Relaxed structures: P63/mmc Tl(0001) on P63/mcm Ti5Si3(0001)

13 cells of Tl(0001) on 3 of Ti5Si3(0001), with [2-750] along [1-100]; the film is strained by +2.1% and +2.1% in the plane and −2.1% along its normal. The learned potential PET-MAD placed the film on the substrate, for up to three pairs of terminations. DFT then relaxed up to 6 Å on each side of the interface, with the rest of the substrate held and the rest of the film rigid, and the same atoms of each slab alone.

The interface (Si45Ti75Tl65), relaxed in r2SCAN+rVV10:
185
Lattice="0 12.8864 0 -11.16 -6.4432 0 0 0 38.4" pbc="T T F"
Si -8.886 -2.504 7.217
Si -4.543 0.001 7.215
Si -8.886 2.508 7.217
Si -1.446 2.507 7.217
Si -5.166 3.939 7.217
Si -8.263 6.444 7.215
Si -0.823 6.444 7.215
Si -5.166 8.951 7.217
Si -1.446 10.382 7.217
Ti -10.249 -4.869 7.312
Ti -6.53 -1.569 7.315
Ti -9.253 0.003 7.316
Ti -1.813 0.003 7.316
Ti -6.529 1.574 7.312
Ti -10.251 4.874 7.315
Ti -2.811 4.874 7.315
Ti -5.533 6.446 7.316
Ti -2.809 8.018 7.312
Ti -7.439 -4.295 8.281
Ti -3.721 -2.147 8.281
Ti -3.72 2.148 8.281
Ti -7.441 4.296 8.281
Ti -0.001 4.296 8.281
Ti 0 8.591 8.281
Si -9.692 -3.901 9.697
Si -5.972 -2.543 9.699
Ti -8.361 -1.599 9.737
Si -10.374 0 9.7
Ti -5.595 -0.001 9.734
Si -2.935 0 9.7
Ti -8.362 1.597 9.736
Ti -0.922 1.597 9.736
Si -5.972 2.542 9.697
Si -9.692 3.9 9.699
Si -2.252 3.9 9.699
Ti -4.641 4.844 9.737
Ti -9.315 6.442 9.734
Si -6.654 6.443 9.7
Ti -1.875 6.442 9.734
Ti -4.643 8.041 9.736
Si -2.252 8.985 9.697
Ti -0.921 11.288 9.737
Ti -7.44 -4.295 10.969
Ti -3.72 -2.149 10.969
Ti -3.72 2.148 10.969
Ti -7.44 4.295 10.969
Ti 0 4.295 10.969
Ti 0 8.591 10.969
Ti -10.23 -4.832 12.249
Si -8.899 -2.527 12.249
Ti -6.51 -1.611 12.249
Ti -9.3 0 12.249
Si -4.522 0 12.249
Ti -1.86 0 12.249
Ti -6.51 1.611 12.249
Si -8.899 2.527 12.249
Si -1.459 2.527 12.249
Si -5.179 3.916 12.249
Ti -10.23 4.832 12.249
Ti -2.79 4.832 12.249
Si -8.242 6.443 12.249
Ti -5.58 6.443 12.249
Si -0.802 6.443 12.249
Ti -2.79 8.054 12.249
Si -5.179 8.97 12.249
Si -1.459 10.36 12.249
Ti -7.435 -4.291 13.528
Ti -11.158 -2.142 13.528
Ti -3.725 -2.15 13.53
Ti -3.723 2.151 13.527
Ti -7.436 4.292 13.527
Ti -0.002 8.587 13.528
Si -9.694 -3.905 14.771
Si -5.979 -2.531 14.79
Ti -8.366 -1.602 14.814
Si -10.364 0.003 14.786
Ti -5.585 0.003 14.818
Si -2.925 0 14.767
Ti -8.366 1.609 14.818
Ti -0.919 1.595 14.786
Si -5.974 2.538 14.786
Si -9.698 3.911 14.766
Si -2.244 3.889 14.809
Ti -4.644 4.841 14.795
Ti -9.316 6.444 14.785
Si -6.67 6.442 14.805
Ti -1.863 6.444 14.802
Ti -4.65 8.053 14.8
Si -2.245 9.001 14.822
Ti -0.92 11.294 14.784
Ti -7.452 -4.252 16.117
Ti -11.116 -2.128 16.117
Ti -3.759 -2.109 16.121
Ti -11.113 2.14 16.122
Ti -3.749 2.113 16.116
Ti -7.45 4.25 16.116
Ti -10.219 -4.822 17.226
Ti -6.499 -1.625 17.235
Ti -9.322 0.003 17.226
Ti -1.875 0.004 17.219
Ti -6.501 1.631 17.222
Si -1.467 2.551 17.227
Ti -10.228 4.826 17.208
Ti -2.78 4.824 17.199
Si -8.213 6.441 17.228
Ti -5.59 6.441 17.192
Ti -2.793 8.059 17.224
Si -1.479 10.336 17.227
Si -5.166 3.922 17.401
Si -0.812 6.45 17.406
Si -5.181 8.959 17.398
Si -8.898 -2.524 17.502
Si -4.526 0.005 17.513
Si -8.896 2.528 17.509
Ti -3.588 2.264 18.709
Ti -0.156 4.245 18.703
Ti -7.389 4.457 18.708
Ti -7.407 8.431 18.713
Ti -0.149 8.645 18.717
Ti -3.612 10.619 18.702
Tl -7.452 0.029 19.731
Tl -0.932 1.569 19.98
Tl -9.331 6.489 19.964
Tl -0.879 11.292 19.97
Tl -2.72 4.88 20.193
Tl -5.538 6.395 20.163
Tl -2.808 8.124 20.229
Tl -9.267 -3.037 20.535
Tl -5.901 -2.758 20.463
Tl -3.885 -0.061 20.518
Tl -10.631 0.043 20.463
Tl -5.802 2.733 20.472
Tl -9.155 3.118 20.528
Tl -7.224 7.676 22.639
Tl -3.006 2.783 22.661
Tl -0.885 8.902 22.704
Tl -3.719 6.487 22.992
Tl -4.273 9.955 23.044
Tl -10.66 -4.469 23.118
Tl -7.882 -1.898 23.127
Tl -1.872 -0.528 23.083
Tl -5.543 0.578 23.121
Tl -8.854 1.337 23.097
Tl -6.451 4.247 23.066
Tl -9.735 5.114 23.073
Tl -0.474 5.251 23.064
Tl -6.57 -3.415 25.746
Tl -10.004 -2.424 25.746
Tl -3.995 -0.937 25.746
Tl -7.428 0.054 25.746
Tl -10.862 1.045 25.746
Tl -1.419 1.541 25.746
Tl -4.853 2.532 25.746
Tl -8.287 3.524 25.746
Tl -2.278 5.011 25.746
Tl -5.712 6.002 25.746
Tl -9.145 6.993 25.746
Tl -3.136 8.48 25.746
Tl -0.561 10.958 25.746
Tl -10.578 -4.409 28.426
Tl -8.002 -1.93 28.426
Tl -1.993 -0.444 28.426
Tl -5.427 0.548 28.426
Tl -8.861 1.539 28.426
Tl -2.851 3.026 28.426
Tl -6.285 4.017 28.426
Tl -9.719 5.008 28.426
Tl -0.276 5.504 28.426
Tl -3.71 6.495 28.426
Tl -7.144 7.487 28.426
Tl -1.135 8.973 28.426
Tl -4.569 9.965 28.426
Tl -6.569 -3.416 31.181
Tl -10.003 -2.424 31.181
Tl -3.994 -0.937 31.181
Tl -7.428 0.054 31.181
Tl -10.861 1.045 31.181
Tl -1.418 1.541 31.181
Tl -4.852 2.532 31.181
Tl -8.286 3.523 31.181
Tl -2.277 5.01 31.181
Tl -5.711 6.001 31.181
Tl -9.145 6.993 31.181
Tl -3.135 8.48 31.181
Tl -0.56 10.958 31.181

The strained slab of P63/mmc Tl(0001) alone (Tl65), relaxed in r2SCAN+rVV10:
65
Lattice="0 12.8864 0 -11.16 -6.4432 0 0 0 24" pbc="T T F"
Tl -6.508 -3.462 6.646
Tl -9.942 -2.471 6.646
Tl -3.933 -0.984 6.646
Tl -7.367 0.007 6.646
Tl -10.801 0.999 6.646
Tl -1.358 1.494 6.646
Tl -4.792 2.485 6.646
Tl -8.225 3.477 6.646
Tl -2.216 4.964 6.646
Tl -5.65 5.955 6.646
Tl -9.084 6.946 6.646
Tl -3.075 8.433 6.646
Tl -0.499 10.911 6.646
Tl -10.57 -4.438 9.368
Tl -7.995 -1.96 9.368
Tl -1.986 -0.473 9.368
Tl -5.42 0.518 9.368
Tl -8.853 1.509 9.368
Tl -2.844 2.996 9.368
Tl -6.278 3.988 9.368
Tl -9.712 4.979 9.368
Tl -0.269 5.475 9.368
Tl -3.703 6.466 9.368
Tl -7.136 7.457 9.368
Tl -1.127 8.944 9.368
Tl -4.561 9.935 9.368
Tl -6.543 -3.431 11.999
Tl -9.977 -2.44 11.999
Tl -3.968 -0.953 11.999
Tl -7.401 0.038 11.999
Tl -10.835 1.03 11.999
Tl -1.392 1.525 11.999
Tl -4.826 2.517 11.999
Tl -8.26 3.508 11.999
Tl -2.251 4.995 11.999
Tl -5.685 5.986 11.999
Tl -9.118 6.977 11.999
Tl -3.109 8.464 11.999
Tl -0.534 10.942 11.999
Tl -10.551 -4.424 14.68
Tl -7.975 -1.946 14.68
Tl -1.966 -0.459 14.68
Tl -5.4 0.532 14.68
Tl -8.834 1.523 14.68
Tl -2.825 3.01 14.68
Tl -6.258 4.001 14.68
Tl -9.692 4.993 14.68
Tl -0.249 5.488 14.68
Tl -3.683 6.48 14.68
Tl -7.117 7.471 14.68
Tl -1.108 8.958 14.68
Tl -4.541 9.949 14.68
Tl -6.542 -3.431 17.434
Tl -9.976 -2.44 17.434
Tl -3.967 -0.953 17.434
Tl -7.401 0.038 17.434
Tl -10.834 1.029 17.434
Tl -1.391 1.525 17.434
Tl -4.825 2.516 17.434
Tl -8.259 3.507 17.434
Tl -2.25 4.994 17.434
Tl -5.684 5.986 17.434
Tl -9.118 6.977 17.434
Tl -3.108 8.464 17.434
Tl -0.533 10.942 17.434

The interface (Si45Ti75Tl65), relaxed in r2SCAN+rVV10:
185
Lattice="0 12.8864 0 -11.16 -6.4432 0 0 0 38.4" pbc="T T F"
Ti -7.443 -4.29 6.719
Ti -3.724 2.153 6.719
Ti -0.004 8.596 6.719
Si -8.892 -2.551 7.877
Si -4.502 0.02 7.872
Si -8.926 2.535 7.873
Si -1.486 2.535 7.873
Si -5.172 3.892 7.877
Si -8.222 6.463 7.872
Si -0.782 6.463 7.872
Si -5.206 8.978 7.873
Si -1.452 10.335 7.877
Ti -10.232 -4.871 8.104
Ti -6.543 -1.584 8.106
Ti -9.266 0.019 8.105
Ti -1.826 0.019 8.105
Ti -6.512 1.572 8.104
Ti -10.262 4.86 8.106
Ti -2.822 4.86 8.106
Ti -5.546 6.462 8.105
Ti -2.792 8.015 8.104
Ti -3.723 -2.147 9.05
Ti -7.443 4.296 9.05
Ti -0.003 4.296 9.05
Ti -7.439 -4.295 9.202
Ti -3.719 2.148 9.202
Ti 0.001 8.591 9.202
Si -9.715 -3.899 10.491
Si -5.96 -2.525 10.492
Ti -8.363 -1.612 10.467
Si -10.365 -0.021 10.492
Ti -5.581 0.005 10.467
Si -2.925 -0.021 10.492
Ti -8.373 1.605 10.466
Ti -0.933 1.605 10.466
Si -5.995 2.544 10.491
Si -9.68 3.919 10.492
Si -2.24 3.919 10.492
Ti -4.643 4.831 10.467
Ti -9.301 6.448 10.467
Si -6.645 6.422 10.492
Ti -1.861 6.448 10.467
Ti -4.653 8.048 10.466
Si -2.275 8.988 10.491
Ti -0.923 11.274 10.467
Ti -7.441 -4.295 11.74
Ti -3.721 -2.148 11.743
Ti -3.721 2.148 11.74
Ti -7.441 4.295 11.743
Ti -0.001 4.295 11.743
Ti -0.001 8.591 11.74
Ti -10.23 -4.832 13.016
Si -8.899 -2.527 13.016
Ti -6.51 -1.611 13.016
Ti -9.3 0 13.016
Si -4.522 0 13.016
Ti -1.86 0 13.016
Ti -6.51 1.611 13.016
Si -8.899 2.527 13.016
Si -1.459 2.527 13.016
Si -5.179 3.916 13.016
Ti -10.23 4.832 13.016
Ti -2.79 4.832 13.016
Si -8.242 6.443 13.016
Ti -5.58 6.443 13.016
Si -0.802 6.443 13.016
Ti -2.79 8.054 13.016
Si -5.179 8.97 13.016
Si -1.459 10.36 13.016
Ti -3.719 -2.148 14.301
Ti -3.727 2.141 14.298
Ti -7.439 4.297 14.306
Ti 0.001 4.297 14.284
Ti -7.432 8.588 14.297
Ti -0.004 8.599 14.297
Si -9.692 -3.884 15.548
Ti -8.356 -1.587 15.538
Si -10.387 -0.005 15.55
Ti -0.919 1.591 15.54
Si -2.24 3.896 15.545
Ti -1.884 6.448 15.541
Si -5.957 -2.528 15.562
Ti -5.583 0.014 15.577
Si -2.932 -0.019 15.563
Ti -8.368 1.598 15.564
Si -5.98 2.559 15.587
Si -9.677 3.904 15.579
Ti -4.638 4.844 15.563
Ti -9.314 6.449 15.563
Si -6.66 6.431 15.582
Ti -4.658 8.049 15.578
Si -2.271 8.996 15.567
Ti -0.917 11.277 15.576
Ti -7.426 -4.281 16.857
Ti -3.712 2.129 16.859
Ti -0.003 4.299 16.945
Ti -0.019 8.597 16.859
Ti -3.722 -2.145 17.002
Ti -7.44 4.301 16.999
Ti -10.209 -4.825 17.961
Si -8.915 -2.534 18.037
Ti -6.556 -1.581 17.969
Ti -9.316 0.01 17.962
Ti -1.813 0.025 17.968
Ti -6.496 1.604 18.019
Ti -10.242 4.825 18.003
Ti -2.788 4.816 17.954
Si -0.787 6.437 18.05
Ti -5.581 6.458 18.009
Ti -2.791 8.006 17.977
Si -8.938 2.533 18.081
Si -1.453 2.544 18.051
Si -5.163 3.88 18.078
Si -8.218 6.478 18.088
Si -4.503 0.008 18.154
Si -5.196 8.987 18.154
Si -1.465 10.341 18.152
Ti -7.512 -4.21 19.442
Ti -3.622 2.168 19.444
Ti -0.045 8.501 19.448
Tl -7.43 4.313 20.258
Tl -5.639 -2.109 20.741
Tl -8.72 1.003 20.684
Tl -3.911 4.88 20.662
Tl -9.695 7.081 20.675
Tl -2.793 9.094 20.748
Tl -2.727 -0.478 20.757
Tl -9.221 -2.261 20.866
Tl -1.107 2.687 20.887
Tl -0.844 6.083 20.898
Tl -5.764 1.277 20.98
Tl -10.905 4.373 20.977
Tl -5.648 7.277 20.977
Tl -7.166 -3.504 23.324
Tl -0.812 8.48 23.345
Tl -3.174 1.493 23.352
Tl -8.737 2.813 23.409
Tl -5.469 3.923 23.404
Tl -8.099 6.183 23.377
Tl -3.718 -2.1 23.49
Tl -10.567 -4.062 23.641
Tl -9.751 -0.644 23.644
Tl -6.511 -0.042 23.599
Tl -1.979 4.761 23.619
Tl -4.112 7.321 23.62
Tl -0.484 12.131 23.623
Tl -9.102 -2.557 26.25
Tl -5.668 -1.566 26.25
Tl -2.235 -0.575 26.25
Tl -8.244 0.912 26.25
Tl -4.81 1.903 26.25
Tl -1.376 2.895 26.25
Tl -10.819 3.39 26.25
Tl -7.385 4.382 26.25
Tl -3.951 5.373 26.25
Tl -0.518 6.364 26.25
Tl -9.961 6.86 26.25
Tl -6.527 7.851 26.25
Tl -3.093 8.842 26.25
Tl -10.53 -4.044 28.93
Tl -7.097 -3.053 28.93
Tl -3.663 -2.061 28.93
Tl -9.672 -0.574 28.93
Tl -6.238 0.417 28.93
Tl -2.804 1.408 28.93
Tl -8.814 2.895 28.93
Tl -5.38 3.886 28.93
Tl -1.946 4.877 28.93
Tl -7.955 6.364 28.93
Tl -4.521 7.356 28.93
Tl -1.087 8.347 28.93
Tl -0.229 11.816 28.93
Tl -9.102 -2.558 31.684
Tl -5.669 -1.567 31.684
Tl -2.235 -0.576 31.684
Tl -8.244 0.911 31.684
Tl -4.81 1.903 31.684
Tl -1.376 2.894 31.684
Tl -10.819 3.389 31.684
Tl -7.386 4.381 31.684
Tl -3.952 5.372 31.684
Tl -0.518 6.363 31.684
Tl -9.961 6.859 31.684
Tl -6.527 7.85 31.684
Tl -3.093 8.841 31.684

The interface (Si45Ti75Tl65), relaxed in r2SCAN+rVV10:
185
Lattice="0 12.8864 0 -11.16 -6.4432 0 0 0 38.4" pbc="T T F"
Ti -7.443 -4.289 6.817
Ti -3.724 -2.15 6.817
Ti -3.723 2.154 6.817
Ti -7.444 4.294 6.817
Ti -0.004 4.294 6.817
Ti -0.003 8.597 6.817
Si -8.909 -2.541 7.994
Si -4.502 0.001 7.991
Si -8.91 2.546 7.997
Si -1.47 2.546 7.997
Si -5.189 3.902 7.994
Si -8.222 6.444 7.991
Si -0.782 6.444 7.991
Si -5.19 8.989 7.997
Si -1.469 10.345 7.994
Ti -10.235 -4.845 8.236
Ti -6.517 -1.594 8.235
Ti -9.287 0.002 8.236
Ti -1.847 0.002 8.236
Ti -6.515 1.598 8.236
Ti -10.237 4.849 8.235
Ti -2.797 4.849 8.235
Ti -5.567 6.446 8.236
Ti -2.795 8.041 8.236
Ti -7.44 -4.296 9.314
Ti -3.721 -2.147 9.314
Ti -3.72 2.147 9.314
Ti -7.441 4.296 9.314
Ti -0.001 4.296 9.314
Ti 0 8.59 9.314
Ti -8.367 -1.609 10.616
Ti -5.581 -0.002 10.615
Ti -8.368 1.607 10.615
Ti -0.928 1.607 10.615
Ti -4.647 4.834 10.616
Ti -9.301 6.442 10.615
Ti -1.861 6.442 10.615
Ti -4.649 8.05 10.615
Ti -0.927 11.277 10.616
Si -9.699 -3.914 10.655
Si -5.979 -2.531 10.656
Si -10.359 -0.001 10.656
Si -2.919 -0.001 10.656
Si -5.979 2.529 10.655
Si -9.699 3.912 10.656
Si -2.259 3.912 10.656
Si -6.639 6.442 10.656
Si -2.259 8.973 10.655
Ti -7.44 -4.295 11.892
Ti -3.721 -2.148 11.892
Ti -3.72 2.148 11.892
Ti -7.441 4.295 11.892
Ti -0.001 4.295 11.892
Ti 0 8.591 11.892
Ti -10.23 -4.832 13.17
Si -8.899 -2.527 13.17
Ti -6.51 -1.611 13.17
Ti -9.3 0 13.17
Si -4.522 0 13.17
Ti -1.86 0 13.17
Ti -6.51 1.611 13.17
Si -8.899 2.527 13.17
Si -1.459 2.527 13.17
Si -5.179 3.916 13.17
Ti -10.23 4.832 13.17
Ti -2.79 4.832 13.17
Si -8.242 6.443 13.17
Ti -5.58 6.443 13.17
Si -0.802 6.443 13.17
Ti -2.79 8.054 13.17
Si -5.179 8.97 13.17
Si -1.459 10.36 13.17
Ti -3.721 10.737 14.438
Ti -11.148 2.143 14.459
Ti -3.722 2.16 14.457
Ti -7.44 4.296 14.463
Ti -0.002 4.296 14.475
Ti -7.449 8.58 14.459
Si -5.968 -2.556 15.686
Ti -8.361 -1.608 15.705
Ti -5.596 -0.002 15.681
Si -2.95 0.001 15.687
Ti -8.361 1.594 15.709
Ti -0.931 1.6 15.7
Si -9.69 3.89 15.747
Ti -4.639 4.848 15.708
Ti -9.318 6.444 15.708
Ti -1.862 6.447 15.714
Ti -4.639 8.041 15.687
Si -2.24 8.999 15.69
Ti -0.921 11.295 15.681
Si -9.695 -3.893 15.761
Si -10.377 -0.007 15.761
Si -5.966 2.552 15.751
Si -2.245 3.899 15.767
Si -6.663 6.444 15.754
Ti -7.443 -4.279 17.124
Ti -3.722 -2.147 17.082
Ti -3.711 2.135 17.118
Ti -7.445 4.292 17.135
Ti -0.012 8.577 17.127
Ti 0 4.298 17.178
Ti -6.519 -1.607 18.056
Ti -1.851 0.005 18.058
Ti -10.258 4.879 18.148
Ti -2.788 8.05 18.06
Ti -10.237 -4.858 18.189
Ti -9.269 0.007 18.197
Si -4.537 -0.025 18.181
Ti -6.544 1.562 18.155
Si -8.917 2.552 18.206
Si -5.197 3.882 18.186
Ti -2.819 4.856 18.197
Si -8.213 6.447 18.199
Ti -5.532 6.438 18.165
Si -5.154 8.971 18.182
Si -1.472 10.381 18.172
Si -8.895 -2.535 18.272
Si -1.469 2.525 18.253
Si -0.798 6.449 18.284
Tl -4.028 1.713 20.448
Tl -3.69 10.72 20.363
Tl -6.805 8.353 20.482
Tl -0.142 9.171 20.462
Tl -6.996 -0.792 20.692
Tl -0.778 0.027 20.664
Tl -3.207 7.151 20.693
Tl -9.927 -3.73 20.941
Tl -7.719 2.318 20.869
Tl -1.77 4.079 20.895
Tl -5.468 4.913 20.872
Tl -8.866 5.474 20.853
Tl -10.312 -0.359 20.961
Tl -4.919 -0.714 23.314
Tl -4.306 8.717 23.34
Tl -1.608 11.059 23.318
Tl -7.637 -3.129 23.378
Tl -2.316 1.742 23.366
Tl -0.86 7.608 23.372
Tl -10.235 -5.849 23.509
Tl -8.297 0.258 23.546
Tl -5.697 2.719 23.454
Tl -9.417 3.504 23.466
Tl -3.391 5.313 23.528
Tl -6.872 6.266 23.474
Tl -11.013 -2.197 23.561
Tl -9.59 -3.668 26.153
Tl -7.015 -1.19 26.153
Tl -10.449 -0.199 26.153
Tl -1.006 0.297 26.153
Tl -4.439 1.288 26.153
Tl -7.873 2.279 26.153
Tl -1.864 3.766 26.153
Tl -5.298 4.758 26.153
Tl -8.732 5.749 26.153
Tl -2.723 7.236 26.153
Tl -6.156 8.227 26.153
Tl -0.147 9.714 26.153
Tl -3.581 10.705 26.153
Tl -10.164 -5.653 28.833
Tl -7.588 -3.175 28.833
Tl -11.022 -2.183 28.833
Tl -5.013 -0.696 28.833
Tl -8.447 0.295 28.833
Tl -2.438 1.782 28.833
Tl -5.872 2.773 28.833
Tl -9.305 3.764 28.833
Tl -3.296 5.251 28.833
Tl -6.73 6.242 28.833
Tl -0.721 7.729 28.833
Tl -4.155 8.72 28.833
Tl -1.579 11.199 28.833
Tl -9.589 -3.669 31.587
Tl -7.014 -1.19 31.587
Tl -10.448 -0.199 31.587
Tl -1.005 0.297 31.587
Tl -4.439 1.288 31.587
Tl -7.872 2.279 31.587
Tl -1.863 3.766 31.587
Tl -5.297 4.757 31.587
Tl -8.731 5.748 31.587
Tl -2.722 7.235 31.587
Tl -6.155 8.227 31.587
Tl -0.146 9.713 31.587
Tl -3.58 10.705 31.587
